Relaxed crystal structures

YGaS2 (R-3m), relaxed in r2SCAN+rVV10:
{"group": "R-3m", "cell": {"a": 3.948, "c": 20.945}, "sites": [["Ga", "3a", 0, 0, 0], ["Y", "3b", 0, 0, 0.5], ["S", "6c", 0, 0, 0.2394]]}
